Relaxed structures from a DFT study of Cu on Si's site at the Si core of the basal 30° Shockley partial in SiC (P63mc)

They can include metastable forms and reference structures, such as a clean host or a free molecule. Learned potentials proposed many of the starting structures, and made any amorphous part.

The defect in the perfect supercell (C448CuSi447, charge -1, net moment 2 μB), relaxed in r2SCAN:
896
Lattice="18.6574 -20.1532 -1.5388 18.6574 20.1532 1.5388 0 0 12.3107" pbc="T T T"
Si 17.774 -17.63 0
C 17.768 -15.731 0
Si 15.993 -15.115 0
Si 21.324 -15.114 0
C 15.991 -13.224 0
C 21.324 -13.222 0
Si 14.215 -12.596 0
Si 19.546 -12.595 0
Si 24.876 -12.595 0
C 14.214 -10.7 0
C 19.546 -10.698 0
C 24.877 -10.7 0
Si 10.66 -10.078 0
Si 15.991 -10.077 0
Si 21.323 -10.077 0
Si 26.654 -10.078 0
C 10.661 -8.19 0
C 15.991 -8.188 0
C 21.323 -8.188 0
C 26.654 -8.189 0
Si 7.105 -7.559 0
Si 12.437 -7.558 0
Si 17.768 -7.558 0
Si 23.1 -7.558 0
Si 28.431 -7.558 0
C 7.108 -5.665 -0.001
C 12.438 -5.664 0
C 17.769 -5.663 0
C 23.1 -5.663 0
C 28.43 -5.664 0
Si 5.326 -5.04 0.003
Si 10.659 -5.04 0
Si 15.991 -5.04 0
Si 21.323 -5.04 0
Si 26.655 -5.04 0
Si 31.988 -5.04 0
C 5.338 -3.152 -0.004
C 10.661 -3.151 0
C 15.992 -3.151 0
C 21.323 -3.151 0
C 26.653 -3.151 0
C 31.983 -3.152 0
Si 3.542 -2.518 0.007
Si 8.882 -2.521 0
Si 14.214 -2.521 0
Si 19.546 -2.521 0
Si 24.878 -2.521 0
Si 30.21 -2.521 0
C 3.553 -0.621 0.003
C 8.884 -0.625 0
C 14.215 -0.626 0
C 19.546 -0.626 0
C 24.877 -0.626 0
C 30.208 -0.626 0
C 35.543 -0.624 0.001
Si 0.014 0.012 0.021
Si 5.323 -0.002 0.002
Si 10.659 -0.003 0
Si 15.991 -0.003 0
Si 21.323 -0.003 0
Si 26.655 -0.003 0
Si 31.989 -0.003 0.001
Si 20.433 -17.629 1.536
C 15.104 -15.738 1.54
C 20.435 -15.73 1.54
Si 18.657 -15.114 1.54
C 13.326 -13.227 1.539
C 18.657 -13.222 1.54
C 23.989 -13.223 1.54
Si 16.88 -12.595 1.539
Si 22.211 -12.595 1.539
C 11.549 -10.702 1.539
C 16.88 -10.699 1.539
C 22.211 -10.699 1.539
Si 13.326 -10.078 1.539
Si 18.657 -10.077 1.539
Si 23.988 -10.077 1.539
C 7.995 -8.191 1.539
C 13.326 -8.189 1.539
C 18.657 -8.188 1.539
C 23.988 -8.188 1.539
C 29.319 -8.19 1.539
Si 9.771 -7.558 1.539
Si 15.103 -7.558 1.539
Si 20.434 -7.558 1.539
Si 25.766 -7.558 1.539
C 9.773 -5.664 1.539
C 15.103 -5.663 1.539
C 20.434 -5.663 1.539
C 25.765 -5.663 1.539
C 31.096 -5.665 1.539
Si 7.993 -5.04 1.539
Si 13.325 -5.04 1.539
Si 18.657 -5.04 1.539
Si 23.989 -5.04 1.539
Si 29.321 -5.04 1.539
C 7.996 -3.152 1.539
C 13.326 -3.151 1.539
C 18.657 -3.151 1.539
C 23.988 -3.151 1.539
C 29.318 -3.152 1.539
Si 6.214 -2.521 1.539
Si 11.548 -2.521 1.539
Si 16.88 -2.521 1.539
Si 22.212 -2.521 1.539
Si 27.544 -2.521 1.539
Si 32.879 -2.521 1.539
C 6.219 -0.624 1.539
C 11.549 -0.626 1.539
C 16.88 -0.626 1.539
C 22.211 -0.626 1.539
C 27.542 -0.626 1.539
C 32.875 -0.625 1.539
C 0.893 -0.481 1.54
Si 2.644 0.016 1.539
Si 7.992 -0.002 1.539
Si 13.325 -0.003 1.539
Si 18.657 -0.003 1.539
Si 23.989 -0.003 1.539
Si 29.322 -0.003 1.539
Si 34.66 -0.005 1.539
C 2.683 1.916 1.539
C 7.996 1.888 1.539
C 13.326 1.886 1.539
C 18.657 1.885 1.539
C 23.988 1.886 1.539
C 29.319 1.887 1.539
C 34.651 1.89 1.539
Si 4.445 2.53 1.539
Si 9.771 2.517 1.539
Si 15.103 2.517 1.539
Si 20.434 2.517 1.539
Si 25.766 2.517 1.539
Si 31.099 2.517 1.539
C 4.449 4.426 1.539
C 9.773 4.413 1.539
C 15.103 4.41 1.539
C 20.434 4.41 1.539
C 25.765 4.411 1.539
C 31.096 4.413 1.539
Si 7.996 5.037 1.539
Si 13.326 5.035 1.539
Si 18.657 5.034 1.539
Si 23.989 5.035 1.539
Si 29.32 5.036 1.539
C 7.996 6.926 1.539
C 13.326 6.923 1.539
C 18.657 6.921 1.539
C 23.988 6.922 1.539
C 29.319 6.925 1.539
Si 11.549 7.556 1.539
Si 16.88 7.554 1.539
Si 22.211 7.554 1.539
Si 27.542 7.556 1.539
C 11.549 9.45 1.539
C 16.88 9.445 1.539
C 22.211 9.446 1.538
C 27.541 9.45 1.539
Si 13.327 10.074 1.539
Si 18.657 10.072 1.539
Si 23.988 10.072 1.538
C 13.326 11.961 1.539
C 18.656 11.954 1.538
C 23.989 11.957 1.537
Si 15.106 12.593 1.539
Si 20.434 12.591 1.538
C 15.104 14.486 1.539
C 20.434 14.476 1.537
Si 18.656 15.106 1.538
C 18.608 16.937 1.457
Si 16.893 17.631 1.544
C 18.65 -18.239 1.553
Si 17.769 -17.625 3.08
C 17.766 -15.728 3.083
Si 15.992 -15.113 3.079
Si 21.322 -15.114 3.077
C 15.99 -13.223 3.078
C 21.323 -13.223 3.079
Si 14.215 -12.596 3.078
Si 19.546 -12.594 3.078
Si 24.877 -12.595 3.078
C 14.214 -10.7 3.078
C 19.546 -10.698 3.078
C 24.877 -10.7 3.078
Si 10.66 -10.078 3.078
Si 15.991 -10.077 3.078
Si 21.323 -10.077 3.078
Si 26.654 -10.078 3.078
C 10.661 -8.19 3.078
C 15.991 -8.188 3.078
C 21.323 -8.188 3.078
C 26.654 -8.189 3.078
Si 7.105 -7.559 3.078
Si 12.437 -7.558 3.078
Si 17.768 -7.558 3.078
Si 23.1 -7.558 3.078
Si 28.431 -7.558 3.078
C 7.108 -5.665 3.079
C 12.438 -5.664 3.078
C 17.769 -5.663 3.078
C 23.1 -5.663 3.078
C 28.43 -5.664 3.078
Si 5.326 -5.04 3.074
Si 10.659 -5.04 3.078
Si 15.991 -5.04 3.078
Si 21.323 -5.04 3.078
Si 26.655 -5.04 3.078
Si 31.988 -5.04 3.078
C 5.337 -3.152 3.082
C 10.661 -3.151 3.078
C 15.992 -3.151 3.078
C 21.323 -3.151 3.078
C 26.653 -3.151 3.078
C 31.983 -3.152 3.078
Si 3.542 -2.517 3.071
Si 8.882 -2.521 3.078
Si 14.214 -2.521 3.078
Si 19.546 -2.521 3.078
Si 24.878 -2.521 3.078
Si 30.21 -2.521 3.078
C 3.553 -0.621 3.075
C 8.884 -0.625 3.078
C 14.215 -0.626 3.078
C 19.546 -0.626 3.078
C 24.877 -0.626 3.078
C 30.208 -0.626 3.078
C 35.543 -0.623 3.078
Si 0.014 0.013 3.058
Si 5.323 -0.002 3.076
Si 10.659 -0.003 3.078
Si 15.991 -0.003 3.078
Si 21.323 -0.003 3.078
Si 26.655 -0.003 3.078
Si 31.989 -0.003 3.077
C 5.333 1.891 3.078
C 10.661 1.887 3.078
C 15.992 1.885 3.078
C 21.323 1.885 3.078
C 26.654 1.886 3.078
C 31.985 1.888 3.078
Si 7.106 2.518 3.078
Si 12.437 2.517 3.078
Si 17.768 2.516 3.078
Si 23.1 2.517 3.078
Si 28.432 2.517 3.078
Si 33.765 2.517 3.078
C 7.109 4.415 3.078
C 12.438 4.411 3.078
C 17.769 4.41 3.078
C 23.1 4.41 3.078
C 28.43 4.412 3.078
Si 5.332 5.04 3.078
Si 10.661 5.036 3.078
Si 15.992 5.035 3.078
Si 21.323 5.035 3.078
Si 26.654 5.035 3.078
Si 31.986 5.036 3.078
C 10.661 6.925 3.078
C 15.991 6.922 3.078
C 21.323 6.921 3.078
C 26.654 6.924 3.078
Si 8.884 7.556 3.078
Si 14.215 7.554 3.078
Si 19.546 7.553 3.078
Si 24.877 7.555 3.078
Si 30.207 7.556 3.078
C 14.214 9.447 3.078
C 19.546 9.444 3.078
C 24.877 9.448 3.078
C 8.884 9.451 3.078
Si 10.662 10.075 3.078
Si 15.992 10.072 3.078
Si 21.322 10.072 3.078
Si 26.652 10.074 3.078
C 15.99 11.957 3.078
C 21.324 11.955 3.078
Si 12.44 12.595 3.078
Si 17.768 12.59 3.078
Si 23.102 12.588 3.078
C 17.766 14.475 3.078
C 23.107 14.47 3.078
Si 15.999 15.113 3.078
Si 21.318 15.109 3.077
C 21.419 16.945 3.077
C 15.99 17 3.078
Cu 19.539 17.684 3.076
C 18.656 -18.262 4.618
Si 20.433 -17.635 4.615
C 15.102 -15.738 4.617
C 20.434 -15.736 4.617
Si 18.657 -15.113 4.618
C 13.326 -13.227 4.617
C 18.658 -13.222 4.618
C 23.988 -13.226 4.617
Si 16.881 -12.595 4.617
Si 22.211 -12.595 4.617
C 11.549 -10.702 4.617
C 16.88 -10.699 4.617
C 22.212 -10.699 4.617
Si 13.326 -10.078 4.617
Si 18.657 -10.077 4.617
Si 23.988 -10.077 4.617
C 7.996 -8.191 4.617
C 13.326 -8.189 4.617
C 18.657 -8.187 4.617
C 23.988 -8.188 4.617
C 29.319 -8.19 4.617
Si 9.771 -7.558 4.617
Si 15.103 -7.558 4.617
Si 20.434 -7.557 4.617
Si 25.765 -7.558 4.617
C 9.773 -5.664 4.617
C 15.103 -5.663 4.617
C 20.434 -5.663 4.617
C 25.765 -5.663 4.617
C 31.095 -5.665 4.617
Si 7.994 -5.04 4.616
Si 13.325 -5.04 4.617
Si 18.657 -5.04 4.617
Si 23.989 -5.04 4.617
Si 29.321 -5.04 4.617
C 7.998 -3.151 4.618
C 13.326 -3.151 4.617
C 18.657 -3.151 4.617
C 23.988 -3.151 4.617
C 29.318 -3.151 4.617
Si 6.218 -2.52 4.617
Si 11.548 -2.521 4.617
Si 16.88 -2.521 4.617
Si 22.212 -2.521 4.617
Si 27.543 -2.521 4.617
Si 32.873 -2.521 4.617
C 0.887 -0.622 4.613
C 6.219 -0.624 4.617
C 11.55 -0.626 4.617
C 16.88 -0.626 4.617
C 22.211 -0.626 4.617
C 27.542 -0.626 4.617
C 32.873 -0.625 4.617
Si 2.66 -0.003 4.61
Si 7.993 -0.002 4.617
Si 13.325 -0.003 4.617
Si 18.657 -0.003 4.617
Si 23.989 -0.003 4.617
Si 29.321 -0.003 4.617
Si 34.657 -0.003 4.612
C 2.665 1.891 4.616
C 7.997 1.888 4.617
C 13.326 1.886 4.617
C 18.657 1.885 4.617
C 23.988 1.886 4.617
C 29.319 1.887 4.617
C 34.649 1.89 4.618
Si 4.439 2.518 4.615
Si 9.771 2.517 4.617
Si 15.103 2.517 4.617
Si 20.434 2.517 4.617
Si 25.766 2.517 4.617
Si 31.098 2.517 4.617
C 4.443 4.416 4.616
C 9.773 4.413 4.617
C 15.103 4.41 4.617
C 20.434 4.41 4.617
C 25.765 4.411 4.617
C 31.096 4.413 4.617
Si 7.995 5.037 4.617
Si 13.326 5.035 4.617
Si 18.657 5.034 4.617
Si 23.989 5.035 4.617
Si 29.32 5.036 4.617
C 7.996 6.926 4.617
C 13.326 6.923 4.617
C 18.657 6.921 4.617
C 23.988 6.922 4.617
C 29.319 6.925 4.617
Si 11.55 7.556 4.617
Si 16.88 7.554 4.617
Si 22.211 7.554 4.617
Si 27.542 7.556 4.617
C 11.549 9.45 4.617
C 16.88 9.445 4.617
C 22.211 9.446 4.617
C 27.541 9.45 4.617
Si 13.327 10.074 4.617
Si 18.657 10.072 4.617
Si 23.988 10.072 4.618
C 13.326 11.961 4.617
C 18.656 11.954 4.618
C 23.989 11.957 4.619
Si 15.106 12.593 4.617
Si 20.434 12.591 4.617
C 15.104 14.486 4.617
C 20.434 14.477 4.618
Si 18.656 15.106 4.616
Si 16.893 17.632 4.612
C 18.608 16.939 4.698
Si 19.543 17.633 6.141
Si 17.771 -17.636 6.156
C 17.768 -15.737 6.156
Si 15.992 -15.117 6.156
Si 21.321 -15.116 6.156
C 15.992 -13.226 6.156
C 21.323 -13.225 6.155
Si 14.215 -12.597 6.156
Si 19.546 -12.594 6.156
Si 24.876 -12.596 6.155
C 14.215 -10.701 6.156
C 19.546 -10.698 6.156
C 24.877 -10.701 6.155
Si 10.661 -10.078 6.156
Si 15.992 -10.077 6.156
Si 21.323 -10.077 6.155
Si 26.654 -10.078 6.155
C 10.661 -8.19 6.156
C 15.992 -8.188 6.155
C 21.323 -8.187 6.155
C 26.653 -8.189 6.155
Si 7.106 -7.558 6.155
Si 12.437 -7.558 6.156
Si 17.768 -7.558 6.155
Si 23.1 -7.558 6.155
Si 28.431 -7.559 6.155
C 7.107 -5.664 6.155
C 12.438 -5.664 6.156
C 17.769 -5.663 6.155
C 23.1 -5.663 6.155
C 28.43 -5.664 6.155
Si 5.327 -5.039 6.154
Si 10.66 -5.04 6.156
Si 15.991 -5.04 6.155
Si 21.323 -5.04 6.155
Si 26.654 -5.04 6.155
Si 31.986 -5.04 6.156
C 5.331 -3.151 6.156
C 10.662 -3.151 6.156
C 15.992 -3.151 6.156
C 21.323 -3.151 6.155
C 26.653 -3.151 6.155
C 31.981 -3.152 6.157
Si 3.549 -2.52 6.152
Si 8.883 -2.52 6.156
Si 14.214 -2.521 6.155
Si 19.546 -2.521 6.155
Si 24.877 -2.521 6.155
Si 30.208 -2.521 6.156
C 3.553 -0.624 6.155
C 8.885 -0.625 6.156
C 14.215 -0.626 6.155
C 19.546 -0.626 6.155
C 24.877 -0.626 6.155
C 30.207 -0.626 6.156
C 35.538 -0.625 6.155
Si 0.003 -0.003 6.15
Si 5.327 -0.002 6.154
Si 10.659 -0.002 6.156
Si 15.991 -0.003 6.155
Si 21.323 -0.003 6.155
Si 26.655 -0.003 6.155
Si 31.988 -0.003 6.155
C 5.33 1.889 6.155
C 10.661 1.887 6.156
C 15.992 1.885 6.155
C 21.323 1.885 6.155
C 26.654 1.886 6.155
C 31.983 1.887 6.156
Si 7.105 2.517 6.155
Si 12.437 2.517 6.156
Si 17.768 2.516 6.155
Si 23.1 2.517 6.155
Si 28.432 2.517 6.155
Si 33.763 2.517 6.155
C 7.108 4.414 6.156
C 12.438 4.411 6.156
C 17.769 4.41 6.155
C 23.1 4.41 6.155
C 28.43 4.412 6.155
Si 5.329 5.037 6.155
Si 10.661 5.036 6.156
Si 15.992 5.035 6.155
Si 21.323 5.035 6.155
Si 26.654 5.035 6.155
Si 31.985 5.036 6.156
C 10.661 6.925 6.156
C 15.991 6.922 6.156
C 21.323 6.921 6.156
C 26.654 6.924 6.156
Si 8.884 7.556 6.156
Si 14.214 7.554 6.156
Si 19.546 7.554 6.155
Si 24.877 7.555 6.156
Si 30.207 7.556 6.156
C 14.214 9.447 6.156
C 19.546 9.445 6.156
C 24.877 9.448 6.156
C 8.885 9.451 6.156
Si 10.662 10.075 6.156
Si 15.991 10.071 6.155
Si 21.323 10.073 6.156
Si 26.652 10.075 6.156
C 15.989 11.955 6.156
C 21.323 11.957 6.156
Si 12.44 12.595 6.155
Si 17.767 12.586 6.159
Si 23.098 12.594 6.155
C 17.764 14.466 6.163
C 23.099 14.487 6.155
Si 15.997 15.112 6.155
Si 21.318 15.115 6.15
C 15.984 17 6.159
C 21.323 17.002 6.156
C 18.656 -18.263 7.694
Si 20.433 -17.635 7.696
C 15.102 -15.738 7.694
C 20.434 -15.737 7.694
Si 18.657 -15.113 7.693
C 13.326 -13.227 7.694
C 18.658 -13.222 7.693
C 23.988 -13.226 7.694
Si 16.881 -12.595 7.694
Si 22.211 -12.595 7.694
C 11.549 -10.702 7.694
C 16.88 -10.699 7.694
C 22.212 -10.699 7.694
Si 13.326 -10.078 7.694
Si 18.657 -10.077 7.694
Si 23.988 -10.077 7.694
C 7.996 -8.19 7.694
C 13.326 -8.189 7.694
C 18.657 -8.187 7.694
C 23.988 -8.188 7.694
C 29.318 -8.19 7.694
Si 9.771 -7.558 7.694
Si 15.103 -7.558 7.694
Si 20.434 -7.557 7.694
Si 25.765 -7.558 7.694
C 9.772 -5.664 7.694
C 15.103 -5.663 7.694
C 20.434 -5.663 7.694
C 25.765 -5.663 7.694
C 31.094 -5.665 7.694
Si 7.993 -5.04 7.694
Si 13.326 -5.04 7.694
Si 18.657 -5.04 7.694
Si 23.989 -5.04 7.694
Si 29.32 -5.04 7.694
C 7.996 -3.151 7.694
C 13.327 -3.151 7.694
C 18.657 -3.151 7.694
C 23.988 -3.151 7.694
C 29.317 -3.152 7.694
Si 6.216 -2.52 7.694
Si 11.549 -2.521 7.694
Si 16.88 -2.521 7.694
Si 22.212 -2.521 7.694
Si 27.543 -2.521 7.694
Si 32.875 -2.521 7.694
C 0.888 -0.624 7.695
C 6.219 -0.625 7.694
C 11.55 -0.626 7.694
C 16.88 -0.626 7.694
C 22.211 -0.626 7.694
C 27.542 -0.626 7.694
C 32.873 -0.626 7.694
Si 2.663 -0.003 7.694
Si 7.993 -0.002 7.694
Si 13.325 -0.003 7.694
Si 18.657 -0.003 7.694
Si 23.989 -0.003 7.694
Si 29.321 -0.003 7.694
Si 34.654 -0.003 7.694
C 2.665 1.889 7.694
C 7.996 1.887 7.694
C 13.327 1.886 7.694
C 18.657 1.885 7.694
C 23.988 1.886 7.694
C 29.319 1.887 7.694
C 34.649 1.888 7.695
Si 4.44 2.518 7.694
Si 9.771 2.517 7.694
Si 15.103 2.517 7.694
Si 20.434 2.516 7.694
Si 25.766 2.517 7.694
Si 31.097 2.517 7.694
C 4.442 4.415 7.694
C 9.773 4.413 7.694
C 15.103 4.41 7.694
C 20.434 4.41 7.694
C 25.765 4.411 7.694
C 31.095 4.413 7.694
Si 7.995 5.036 7.694
Si 13.326 5.035 7.695
Si 18.657 5.034 7.694
Si 23.988 5.035 7.694
Si 29.319 5.036 7.694
C 7.996 6.926 7.694
C 13.326 6.923 7.695
C 18.657 6.921 7.694
C 23.988 6.923 7.694
C 29.318 6.925 7.694
Si 11.55 7.556 7.694
Si 16.88 7.554 7.694
Si 22.211 7.554 7.694
Si 27.542 7.556 7.694
C 11.549 9.45 7.694
C 16.88 9.446 7.694
C 22.212 9.447 7.695
C 27.542 9.45 7.694
Si 13.327 10.074 7.694
Si 18.659 10.071 7.695
Si 23.987 10.074 7.694
C 13.326 11.961 7.695
C 18.659 11.954 7.696
C 23.988 11.962 7.694
Si 15.105 12.594 7.694
Si 20.434 12.594 7.694
C 15.102 14.487 7.695
C 20.434 14.487 7.694
Si 18.655 15.112 7.69
C 18.658 17.001 7.699
Si 16.883 17.631 7.692
Si 17.769 -17.625 9.231
C 17.766 -15.728 9.229
Si 15.992 -15.114 9.232
Si 21.322 -15.114 9.234
C 15.99 -13.223 9.233
C 21.323 -13.223 9.232
Si 14.215 -12.596 9.233
Si 19.546 -12.595 9.233
Si 24.877 -12.595 9.233
C 14.214 -10.7 9.233
C 19.546 -10.698 9.233
C 24.877 -10.7 9.233
Si 10.661 -10.078 9.233
Si 15.992 -10.077 9.233
Si 21.323 -10.077 9.233
Si 26.654 -10.078 9.233
C 10.661 -8.19 9.233
C 15.992 -8.188 9.233
C 21.323 -8.188 9.233
C 26.653 -8.189 9.233
Si 7.106 -7.558 9.233
Si 12.437 -7.558 9.233
Si 17.768 -7.558 9.233
Si 23.1 -7.558 9.233
Si 28.431 -7.558 9.233
C 7.107 -5.664 9.233
C 12.438 -5.664 9.233
C 17.769 -5.663 9.233
C 23.1 -5.663 9.233
C 28.43 -5.664 9.233
Si 5.327 -5.039 9.234
Si 10.66 -5.04 9.233
Si 15.991 -5.04 9.233
Si 21.323 -5.04 9.233
Si 26.654 -5.04 9.233
Si 31.986 -5.04 9.233
C 5.331 -3.151 9.233
C 10.662 -3.151 9.233
C 15.992 -3.151 9.233
C 21.323 -3.151 9.233
C 26.653 -3.151 9.233
C 31.981 -3.152 9.232
Si 3.549 -2.52 9.236
Si 8.883 -2.52 9.233
Si 14.214 -2.521 9.233
Si 19.546 -2.521 9.233
Si 24.877 -2.521 9.233
Si 30.208 -2.521 9.233
C 3.553 -0.624 9.234
C 8.885 -0.625 9.233
C 14.215 -0.626 9.233
C 19.546 -0.626 9.233
C 24.877 -0.626 9.233
C 30.207 -0.626 9.233
C 35.538 -0.625 9.234
Si 0.003 -0.004 9.239
Si 5.327 -0.002 9.234
Si 10.659 -0.002 9.233
Si 15.991 -0.003 9.233
Si 21.323 -0.003 9.233
Si 26.655 -0.003 9.233
Si 31.988 -0.003 9.234
C 5.33 1.889 9.233
C 10.661 1.886 9.233
C 15.992 1.885 9.233
C 21.323 1.885 9.233
C 26.654 1.886 9.233
C 31.984 1.887 9.233
Si 7.105 2.517 9.233
Si 12.437 2.517 9.233
Si 17.768 2.516 9.233
Si 23.1 2.517 9.233
Si 28.432 2.517 9.233
Si 33.763 2.517 9.234
C 7.107 4.414 9.233
C 12.438 4.411 9.233
C 17.769 4.41 9.233
C 23.1 4.41 9.233
C 28.43 4.412 9.233
Si 5.329 5.037 9.233
Si 10.661 5.036 9.233
Si 15.992 5.035 9.233
Si 21.323 5.034 9.233
Si 26.654 5.036 9.233
Si 31.985 5.036 9.233
C 10.661 6.925 9.233
C 15.992 6.922 9.233
C 21.323 6.921 9.233
C 26.653 6.924 9.233
Si 8.884 7.556 9.233
Si 14.215 7.555 9.233
Si 19.546 7.553 9.233
Si 24.876 7.555 9.233
Si 30.207 7.556 9.233
C 14.215 9.449 9.233
C 19.547 9.444 9.233
C 24.877 9.449 9.233
C 8.884 9.451 9.233
Si 10.661 10.075 9.233
Si 15.993 10.073 9.233
Si 21.323 10.074 9.233
Si 26.653 10.075 9.233
C 15.992 11.96 9.233
C 21.323 11.96 9.233
Si 12.439 12.594 9.233
Si 17.77 12.593 9.233
Si 23.098 12.595 9.233
C 17.769 14.485 9.233
C 23.099 14.489 9.233
Si 15.994 15.112 9.233
Si 21.319 15.114 9.233
C 15.991 17.001 9.233
C 21.324 17.002 9.233
Si 19.545 17.633 9.233
C 18.65 -18.239 10.759
Si 20.433 -17.629 10.775
C 15.104 -15.738 10.772
C 20.435 -15.73 10.771
Si 18.657 -15.114 10.771
C 13.326 -13.227 10.772
C 18.657 -13.222 10.772
C 23.989 -13.223 10.771
Si 16.88 -12.595 10.772
Si 22.211 -12.595 10.772
C 11.549 -10.702 10.772
C 16.88 -10.699 10.772
C 22.211 -10.699 10.772
Si 13.326 -10.078 10.772
Si 18.657 -10.077 10.772
Si 23.988 -10.077 10.772
C 7.996 -8.191 10.772
C 13.326 -8.189 10.772
C 18.657 -8.188 10.772
C 23.988 -8.188 10.772
C 29.319 -8.19 10.772
Si 9.771 -7.558 10.772
Si 15.103 -7.558 10.772
Si 20.434 -7.558 10.772
Si 25.765 -7.558 10.772
C 9.773 -5.664 10.772
C 15.103 -5.663 10.772
C 20.434 -5.663 10.772
C 25.765 -5.663 10.772
C 31.095 -5.665 10.772
Si 7.994 -5.04 10.772
Si 13.325 -5.04 10.772
Si 18.657 -5.04 10.772
Si 23.989 -5.04 10.772
Si 29.321 -5.04 10.772
C 7.998 -3.151 10.77
C 13.326 -3.151 10.772
C 18.657 -3.151 10.772
C 23.988 -3.151 10.772
C 29.318 -3.151 10.772
Si 6.218 -2.52 10.771
Si 11.548 -2.521 10.772
Si 16.88 -2.521 10.772
Si 22.212 -2.521 10.772
Si 27.543 -2.521 10.772
Si 32.874 -2.521 10.771
C 0.887 -0.623 10.776
C 6.219 -0.624 10.772
C 11.55 -0.626 10.772
C 16.88 -0.626 10.772
C 22.211 -0.626 10.772
C 27.542 -0.626 10.772
C 32.873 -0.625 10.772
Si 2.66 -0.003 10.779
Si 7.993 -0.002 10.772
Si 13.325 -0.003 10.772
Si 18.657 -0.003 10.772
Si 23.989 -0.003 10.772
Si 29.321 -0.003 10.772
Si 34.657 -0.004 10.777
C 2.665 1.891 10.773
C 7.997 1.888 10.772
C 13.326 1.886 10.772
C 18.657 1.885 10.772
C 23.988 1.886 10.772
C 29.319 1.887 10.772
C 34.649 1.89 10.771
Si 4.439 2.518 10.774
Si 9.771 2.517 10.772
Si 15.103 2.517 10.772
Si 20.434 2.516 10.772
Si 25.766 2.517 10.772
Si 31.098 2.517 10.773
C 4.443 4.416 10.773
C 9.773 4.413 10.772
C 15.103 4.41 10.772
C 20.434 4.41 10.772
C 25.765 4.411 10.772
C 31.096 4.413 10.772
Si 7.995 5.036 10.772
Si 13.326 5.035 10.772
Si 18.657 5.034 10.772
Si 23.988 5.035 10.772
Si 29.32 5.036 10.772
C 7.996 6.926 10.772
C 13.326 6.923 10.772
C 18.657 6.921 10.772
C 23.988 6.923 10.772
C 29.319 6.925 10.772
Si 11.55 7.556 10.772
Si 16.88 7.554 10.772
Si 22.211 7.554 10.772
Si 27.542 7.556 10.772
C 11.549 9.45 10.772
C 16.88 9.446 10.772
C 22.212 9.447 10.771
C 27.542 9.45 10.772
Si 13.327 10.074 10.772
Si 18.659 10.071 10.771
Si 23.987 10.074 10.772
C 13.326 11.961 10.772
C 18.659 11.954 10.77
C 23.988 11.962 10.772
Si 15.105 12.593 10.772
Si 20.434 12.594 10.773
C 15.102 14.486 10.771
C 20.434 14.487 10.772
Si 18.655 15.112 10.775
C 18.657 17 10.767
Si 16.883 17.631 10.774
C 5.333 1.891 12.311
C 10.661 1.887 12.311
C 15.992 1.885 12.311
C 21.323 1.885 12.311
C 26.654 1.886 12.311
C 31.985 1.888 12.311
Si 7.106 2.518 12.31
Si 12.437 2.517 12.311
Si 17.768 2.516 12.311
Si 23.1 2.517 12.311
Si 28.432 2.517 12.311
Si 33.765 2.517 12.311
C 7.109 4.415 12.31
C 12.438 4.411 12.311
C 17.769 4.41 12.311
C 23.1 4.41 12.311
C 28.43 4.412 12.311
Si 5.332 5.04 12.311
Si 10.661 5.036 12.311
Si 15.992 5.035 12.311
Si 21.323 5.035 12.311
Si 26.654 5.035 12.311
Si 31.986 5.036 12.311
C 10.661 6.925 12.311
C 15.991 6.922 12.311
C 21.323 6.921 12.31
C 26.654 6.924 12.311
Si 8.884 7.556 12.311
Si 14.214 7.554 12.311
Si 19.546 7.553 12.311
Si 24.877 7.555 12.31
Si 30.207 7.556 12.311
C 14.213 9.447 12.311
C 19.546 9.445 12.31
C 24.877 9.448 12.31
C 8.884 9.451 12.311
Si 10.662 10.075 12.311
Si 15.991 10.071 12.311
Si 21.323 10.073 12.31
Si 26.652 10.074 12.311
C 15.989 11.955 12.31
C 21.323 11.957 12.31
Si 12.44 12.595 12.311
Si 17.767 12.586 12.307
Si 23.098 12.594 12.311
C 17.763 14.465 12.302
C 23.099 14.487 12.311
Si 15.997 15.111 12.311
Si 21.318 15.115 12.316
C 15.984 17 12.307
C 21.323 17.001 12.31
Si 19.543 17.632 12.326
